Relaxed crystal structures

Sm3FeAlS7 (P63), relaxed in r2SCAN:
{"group": "P6_3", "cell": {"a": 9.79, "c": 6.169}, "sites": [["Sm", "6c", 0.1528, 0.377, 0], ["Fe", "2a", 0, 0, 0.3202], ["Al", "2b", "1/3", "2/3", 0.4231], ["S", "2b", "1/3", "2/3", 0.784], ["S", "6c", 0.0935, 0.5714, 0.2738], ["S", "6c", 0.0985, 0.2347, 0.5797]]}

FeS2Cl5 (P1), relaxed in r2SCAN:
{"group": "P1", "cell": {"a": 6.489, "b": 6.423, "c": 8.013, "alpha": 97.42, "beta": 103.68, "gamma": 120.9}, "sites": [["Fe", "1a", 0, 0, 0], ["S", "1a", 0.7116, 0.0501, 0.3351], ["S", "1a", 0.8546, 0.3915, 0.4597], ["Cl", "1a", -0.008, 0.6982, 0.0957], ["Cl", "1a", 0.2497, 0.5955, 0.5655], ["Cl", "1a", 0.347, 0.3689, 0.1566], ["Cl", "1a", 0.6526, 0.0048, 0.0338], ["Cl", "1a", 0.9101, 0.9246, 0.7103]]}

Ca2Fe7O11 (C2/m), relaxed in r2SCAN:
{"group": "C2/m", "cell": {"a": 9.741, "b": 3.08, "c": 14.153, "beta": 99.66}, "sites": [["Ca", "4i", 0.4305, 0, 0.7769], ["Fe", "2a", 0, 0, 0], ["Fe", "4i", 0.1215, 0, 0.446], ["Fe", "4i", 0.283, 0, 0.0999], ["Fe", "4i", 0.3512, 0, 0.3544], ["O", "2d", 0, 0.5, 0.5], ["O", "4i", 0.0101, 0, 0.6699], ["O", "4i", 0.0689, 0, 0.88], ["O", "4i", 0.2453, 0, 0.5828], ["O", "4i", 0.2483, 0, 0.2276], ["O", "4i", 0.3462, 0, 0.9532]]}

Ca2FePdO6 (P21/c), relaxed in r2SCAN:
{"group": "P2_1/c", "cell": {"a": 5.335, "b": 5.466, "c": 9.213, "beta": 125.09}, "sites": [["Ca", "4e", 0.2636, 0.0557, 0.7506], ["Fe", "2a", 0, 0, 0], ["Pd", "2d", 0.5, 0, 0.5], ["O", "4e", 0.1522, 0.0218, 0.2407], ["O", "4e", 0.2408, 0.713, 0.0466], ["O", "4e", 0.3338, 0.1964, 0.0437]]}

KNa2FeO3 (Pnma), relaxed in r2SCAN:
{"group": "Pnma", "cell": {"a": 6.504, "b": 6.186, "c": 10.155}, "sites": [["K", "4c", 0.1605, 0.25, 0.4668], ["Na", "8d", 0.0105, 0.0087, 0.7699], ["Fe", "4c", 0.1687, 0.25, 0.0099], ["O", "4a", 0, 0, 0], ["O", "4c", 0.2822, 0.25, 0.1769], ["O", "4c", 0.3329, 0.25, 0.8611]]}

NiFeO(PO4) (Pnma), relaxed in r2SCAN:
{"group": "Pnma", "cell": {"a": 7.188, "b": 6.385, "c": 7.486}, "sites": [["Ni", "4a", 0, 0, 0], ["Fe", "4c", 0.144, 0.25, 0.2939], ["P", "4c", 0.369, 0.25, 0.8551], ["O", "4c", 0.0407, 0.25, 0.5268], ["O", "4c", 0.1901, 0.25, 0.9698], ["O", "4c", 0.3967, 0.25, 0.3548], ["O", "8d", 0.1325, 0.5561, 0.2331]]}

MnFeO(PO4) (Pnma), relaxed in r2SCAN:
{"group": "Pnma", "cell": {"a": 7.415, "b": 6.467, "c": 7.555}, "sites": [["Mn", "4a", 0, 0, 0], ["Fe", "4c", 0.16, 0.25, 0.2952], ["P", "4c", 0.3776, 0.25, 0.8675], ["O", "4c", 0.0493, 0.25, 0.5236], ["O", "4c", 0.2084, 0.25, 0.9883], ["O", "4c", 0.4009, 0.25, 0.3615], ["O", "8d", 0.1295, 0.5585, 0.246]]}

CuFeO(PO4) (Pnma), relaxed in r2SCAN:
{"group": "Pnma", "cell": {"a": 7.63, "b": 6.388, "c": 7.117}, "sites": [["Cu", "4a", 0, 0, 0], ["Fe", "4c", 0.1796, 0.25, 0.2893], ["P", "4c", 0.3917, 0.25, 0.8696], ["O", "4c", 0.0674, 0.25, 0.5304], ["O", "4c", 0.2365, 0.25, 1.0046], ["O", "4c", 0.413, 0.25, 0.3722], ["O", "8d", 0.1233, 0.5556, 0.2398]]}

CuFeO(PO4) (Pnma), relaxed in r2SCAN+U:
{"group": "Pnma", "cell": {"a": 7.584, "b": 6.407, "c": 7.144}, "sites": [["Cu", "4a", 0, 0, 0], ["Fe", "4c", 0.1757, 0.25, 0.287], ["P", "4c", 0.3921, 0.25, 0.8691], ["O", "4c", 0.0687, 0.25, 0.5313], ["O", "4c", 0.2364, 0.25, 0.0042], ["O", "4c", 0.4152, 0.25, 0.3699], ["O", "8d", 0.1236, 0.5564, 0.2399]]}
